Relaxed surfaces of ScZrNb13 (I4mm)

Miller indices refer to the conventional cell with roughly a = 3.3 Å, c = 51.4 Å. A slab's termination, or an adsorbate's site, needn't be the most stable one. Unless it was free, the lattice is the bulk crystal's, which may come from another functional.

A (001) slab (13 Nb, 1 Sc and 1 Zr atoms), relaxed in r2SCAN with the first 9 atoms held:
15
Lattice="3.3215 0 0 0 3.3215 0 0 0 38.2465" pbc="T T F"
Nb 1.661 1.661 12.552
Nb 0 0 14.191
Nb 1.661 1.661 15.818
Nb 0 0 17.477
Nb 1.661 1.661 19.106
Nb 0 0 20.743
Nb 1.661 1.661 22.405
Nb 0 0 24.014
Nb 1.661 1.661 25.68
Zr 0 0 7.578
Nb 1.661 1.661 9.28
Nb 0 0 10.873
Nb 0 0 27.324
Nb 1.661 1.661 28.863
Sc 0 0 30.668
